Relaxed structures: P63/mmc Hf2S(0001) on Fm-3m Mg2Ge(111)

7 cells of Hf2S(0001) on 4 of Mg2Ge(111), with [1-540] along [10-1]; the film is strained by +0.7% and +0.7% in the plane and −0.5% along its normal. The learned potential PET-MAD placed the film on the substrate, for up to three pairs of terminations. DFT then relaxed up to 6 Å on each side of the interface, with the rest of the substrate held and the rest of the film rigid, and the same atoms of each slab alone.

The interface (28 Ge, 28 Hf, 56 Mg and 14 S atoms), relaxed in r2SCAN+rVV10:
126
Lattice="8.9696 0 0 -4.4848 7.7679 0 0 0 50.4" pbc="T T F"
Mg 0 2.59 7.586
Mg 4.484 2.59 7.586
Mg -2.243 6.474 7.586
Mg 2.242 6.474 7.586
Ge 4.483 0 8.288
Ge 8.968 0 8.288
Ge 2.241 3.884 8.288
Ge 6.726 3.884 8.288
Mg 2.243 1.295 9.287
Mg 6.728 1.295 9.287
Mg 0.001 5.179 9.287
Mg 4.486 5.179 9.287
Mg 0.001 0 11.085
Mg 4.486 0 11.085
Mg -2.241 3.884 11.085
Mg 2.244 3.884 11.085
Ge 2.243 1.295 12.026
Ge 6.727 1.295 12.026
Ge 0 5.179 12.026
Ge 4.485 5.179 12.026
Mg 0 2.589 12.925
Mg 4.485 2.589 12.925
Mg -2.242 6.473 12.925
Mg 2.242 6.473 12.925
Mg 2.242 1.295 14.756
Mg 6.727 1.295 14.756
Mg 0 5.179 14.756
Mg 4.485 5.179 14.756
Ge 0 2.589 15.672
Ge 4.485 2.589 15.672
Ge -2.242 6.473 15.672
Ge 2.242 6.473 15.672
Mg 0 0 16.587
Mg 4.485 0 16.587
Mg -2.242 3.884 16.587
Mg 2.242 3.884 16.587
Mg 0 2.589 18.418
Mg 4.485 2.589 18.418
Mg -2.242 6.473 18.418
Mg 2.242 6.473 18.418
Ge 0 0 19.334
Ge 4.485 0 19.334
Ge -2.242 3.884 19.334
Ge 2.242 3.884 19.334
Mg 2.242 1.295 20.249
Mg 6.727 1.295 20.249
Mg 0 5.179 20.249
Mg 4.485 5.179 20.249
Mg 0 0 22.08
Mg 4.485 0 22.08
Mg -2.242 3.884 22.08
Mg 2.242 3.884 22.08
Ge 2.242 1.295 22.995
Ge 6.727 1.295 22.995
Ge 0 5.179 22.995
Ge 4.485 5.179 22.995
Mg 0 2.589 23.911
Mg 4.485 2.589 23.911
Mg -2.242 6.473 23.911
Mg 2.242 6.473 23.911
Mg 2.242 1.295 25.742
Mg 6.727 1.295 25.742
Mg 0 5.179 25.742
Mg 4.485 5.179 25.742
Ge 4.562 2.647 26.635
Ge 2.246 6.385 26.641
Ge -2.337 6.52 26.625
Ge -0.009 2.584 26.772
Mg 4.472 0 26.988
Mg 4.281 7.742 27.849
Mg 2.364 3.676 27.854
Mg -2.134 4.122 27.897
Mg 5.095 1.926 29.116
Mg 1.355 6.245 29.125
Mg -1.968 7.285 29.147
Mg 0.002 2.581 29.526
Mg 4.478 5.21 30.65
Ge 0.717 0.219 30.938
Mg 7.136 0.492 30.917
Mg 2.758 2.014 30.903
Ge 6.515 3.175 30.899
Ge 1.706 4.352 30.901
Mg -0.88 5.235 30.896
Ge 0.058 7.763 30.921
Hf 0.024 2.592 32.808
Hf 2.654 0.024 33.116
Hf 5.46 1.605 33.135
Hf 0.946 6.122 33.112
Hf 3.252 3.862 33.229
Hf -2.713 4.759 33.226
Hf 3.984 6.915 33.246
Hf 1.931 2.155 35.349
Hf 7.658 1.155 35.356
Hf -0.562 4.461 35.351
Hf 0.021 7.763 35.518
Hf 5.11 3.341 35.568
Hf 2.597 5.576 35.572
Hf -3.164 6.639 35.567
S 0.639 0.773 37.189
S 3.824 1.841 37.227
S 7.105 2.963 37.188
S 1.282 4.035 37.187
S -1.235 6.261 37.231
S 1.95 7.436 37.231
S 4.505 5.183 37.285
Hf 4.506 0.003 38.969
Hf 7.709 1.113 38.969
Hf 1.943 2.223 38.969
Hf 5.146 3.333 38.969
Hf -0.62 4.442 38.969
Hf 2.584 5.552 38.969
Hf -3.183 6.662 38.969
Hf 2.583 0.372 41.374
Hf 5.786 1.482 41.374
Hf 0.02 2.591 41.374
Hf 3.224 3.701 41.374
Hf -2.543 4.811 41.374
Hf 0.661 5.921 41.374
Hf 3.864 7.03 41.374
S 0.659 0.742 42.895
S 3.862 1.852 42.895
S 7.066 2.961 42.895
S 1.3 4.071 42.895
S 4.503 5.181 42.895
S -1.263 6.291 42.895
S 1.94 7.4 42.895

The strained slab of P63/mmc Hf2S(0001) alone (28 Hf and 14 S atoms), relaxed in r2SCAN+rVV10:
42
Lattice="8.9696 0 0 -4.4848 7.7679 0 0 0 23.04" pbc="T T F"
Hf 2.569 0.365 6.64
Hf 5.772 1.475 6.64
Hf 0.006 2.584 6.64
Hf 3.21 3.694 6.64
Hf -2.557 4.804 6.64
Hf 0.647 5.914 6.64
Hf 3.85 7.023 6.64
Hf 7.692 1.105 8.956
Hf 1.926 2.214 8.956
Hf 5.13 3.324 8.956
Hf -0.636 4.434 8.956
Hf 2.567 5.543 8.956
Hf -3.199 6.653 8.956
Hf 0.004 7.763 8.956
S 0.648 0.736 10.719
S 3.852 1.846 10.719
S 7.055 2.955 10.719
S 1.289 4.065 10.719
S 4.492 5.175 10.719
S -1.274 6.285 10.719
S 1.93 7.394 10.719
Hf 7.697 1.109 12.467
Hf 1.931 2.218 12.467
Hf 5.134 3.328 12.467
Hf -0.632 4.438 12.467
Hf 2.571 5.547 12.467
Hf -3.195 6.657 12.467
Hf 0.009 7.767 12.467
Hf 2.571 0.367 14.871
Hf 5.774 1.477 14.871
Hf 0.008 2.587 14.871
Hf 3.211 3.696 14.871
Hf -2.555 4.806 14.871
Hf 0.649 5.916 14.871
Hf 3.852 7.026 14.871
S 0.647 0.737 16.393
S 3.85 1.847 16.393
S 7.054 2.957 16.393
S 1.287 4.066 16.393
S 4.491 5.176 16.393
S -1.275 6.286 16.393
S 1.928 7.396 16.393

The interface (28 Ge, 28 Hf, 56 Mg and 14 S atoms), relaxed in r2SCAN+rVV10:
126
Lattice="8.9696 0 0 -4.4848 7.7679 0 0 0 50.4" pbc="T T F"
Mg 0 2.59 7.306
Mg 4.484 2.59 7.306
Mg -2.243 6.474 7.306
Mg 2.242 6.474 7.306
Ge 4.483 0 8.009
Ge 8.968 0 8.009
Ge 2.241 3.884 8.009
Ge 6.726 3.884 8.009
Mg 2.243 1.295 9.007
Mg 6.728 1.295 9.007
Mg 0.001 5.179 9.007
Mg 4.486 5.179 9.007
Mg 0.001 0 10.805
Mg 4.486 0 10.805
Mg -2.241 3.884 10.805
Mg 2.244 3.884 10.805
Ge 2.243 1.295 11.746
Ge 6.727 1.295 11.746
Ge 0 5.179 11.746
Ge 4.485 5.179 11.746
Mg 0 2.589 12.646
Mg 4.485 2.589 12.646
Mg -2.242 6.473 12.646
Mg 2.242 6.473 12.646
Mg 2.242 1.295 14.477
Mg 6.727 1.295 14.477
Mg 0 5.179 14.477
Mg 4.485 5.179 14.477
Ge 0 2.589 15.392
Ge 4.485 2.589 15.392
Ge -2.242 6.473 15.392
Ge 2.242 6.473 15.392
Mg 0 0 16.308
Mg 4.485 0 16.308
Mg -2.242 3.884 16.308
Mg 2.242 3.884 16.308
Mg 0 2.589 18.139
Mg 4.485 2.589 18.139
Mg -2.242 6.473 18.139
Mg 2.242 6.473 18.139
Ge 0 0 19.054
Ge 4.485 0 19.054
Ge -2.242 3.884 19.054
Ge 2.242 3.884 19.054
Mg 2.242 1.295 19.97
Mg 6.727 1.295 19.97
Mg 0 5.179 19.97
Mg 4.485 5.179 19.97
Mg 0 0 21.801
Mg 4.485 0 21.801
Mg -2.242 3.884 21.801
Mg 2.242 3.884 21.801
Ge 2.242 1.295 22.716
Ge 6.727 1.295 22.716
Ge 0 5.179 22.716
Ge 4.485 5.179 22.716
Mg 0 2.589 23.632
Mg 4.485 2.589 23.632
Mg -2.242 6.473 23.632
Mg 2.242 6.473 23.632
Mg 2.242 1.295 25.462
Mg 6.727 1.295 25.462
Mg 0 5.179 25.462
Mg 4.485 5.179 25.462
Ge 0.003 2.592 26.363
Ge 4.488 2.581 26.365
Ge -2.236 6.47 26.359
Ge 2.251 6.471 26.361
Mg 0.006 0.006 27.313
Mg 2.247 3.882 27.322
Mg 6.719 3.884 27.314
Mg 0.008 7.76 27.315
Mg 0.005 2.647 29.199
Mg 4.426 2.588 29.212
Mg 2.252 6.445 29.201
Mg -2.25 6.474 29.207
Ge 0.041 0.008 30.016
Ge 2.249 3.881 30.044
Ge 6.713 3.889 30.022
Ge 0.006 7.734 30.027
Mg 6.763 1.28 30.935
Mg 2.242 1.285 31.323
Mg 4.532 5.128 31.327
Mg 0.06 5.168 31.324
S 3.521 0.198 33.331
S 0.965 2.404 33.302
S 4.17 3.516 33.313
S -1.586 4.635 33.324
S 1.607 5.736 33.312
S 4.806 6.83 33.33
S 6.73 1.296 33.367
Hf 1.6 0.551 34.926
Hf 4.801 1.672 34.928
Hf -0.942 2.781 34.924
Hf 2.246 3.88 34.92
Hf 5.456 4.987 34.932
Hf -0.313 6.108 34.932
Hf 2.888 7.197 34.928
Hf -0.315 0.919 37.322
Hf 2.884 2.033 37.324
Hf 6.094 3.142 37.323
Hf 0.327 4.252 37.324
Hf 3.527 5.356 37.325
Hf -2.24 6.471 37.327
Hf 0.962 7.583 37.324
S 3.528 0.183 39.088
S 6.731 1.293 39.088
S 0.965 2.403 39.088
S 4.168 3.512 39.088
S -1.598 4.622 39.088
S 1.606 5.732 39.088
S 4.809 6.841 39.088
Hf -0.316 0.924 40.844
Hf 2.888 2.034 40.844
Hf 6.091 3.143 40.844
Hf 0.325 4.253 40.844
Hf 3.528 5.363 40.844
Hf -2.238 6.472 40.844
Hf 0.966 7.582 40.844
Hf 1.605 0.55 43.137
Hf 4.808 1.659 43.137
Hf -0.958 2.769 43.137
Hf 2.245 3.879 43.137
Hf 5.449 4.989 43.137
Hf -0.318 6.098 43.137
Hf 2.886 7.208 43.137

The strained slab of P63/mmc Hf2S(0001) alone (28 Hf and 14 S atoms), relaxed in r2SCAN+rVV10:
42
Lattice="8.9696 0 0 -4.4848 7.7679 0 0 0 23.04" pbc="T T F"
S 3.554 0.19 6.617
S 6.757 1.299 6.617
S 0.991 2.409 6.617
S 4.194 3.519 6.617
S -1.572 4.628 6.617
S 1.631 5.738 6.617
S 4.835 6.848 6.617
Hf 1.611 0.563 8.131
Hf 4.814 1.673 8.131
Hf -0.952 2.782 8.131
Hf 2.251 3.892 8.131
Hf 5.455 5.002 8.132
Hf -0.312 6.112 8.131
Hf 2.892 7.221 8.131
Hf -0.328 0.93 10.607
Hf 2.875 2.04 10.607
Hf 6.079 3.15 10.607
Hf 0.312 4.26 10.607
Hf 3.516 5.369 10.607
Hf -2.25 6.479 10.607
Hf 0.953 7.589 10.607
S 3.518 0.193 12.346
S 6.721 1.303 12.346
S 0.955 2.412 12.346
S 4.158 3.522 12.346
S -1.608 4.632 12.346
S 1.596 5.742 12.346
S 4.799 6.851 12.346
Hf -0.326 0.934 14.102
Hf 2.877 2.043 14.102
Hf 6.081 3.153 14.102
Hf 0.315 4.263 14.102
Hf 3.518 5.372 14.102
Hf -2.248 6.482 14.102
Hf 0.955 7.592 14.102
Hf 1.594 0.56 16.395
Hf 4.798 1.669 16.395
Hf -0.968 2.779 16.395
Hf 2.235 3.889 16.395
Hf 5.438 4.998 16.395
Hf -0.328 6.108 16.395
Hf 2.876 7.218 16.395
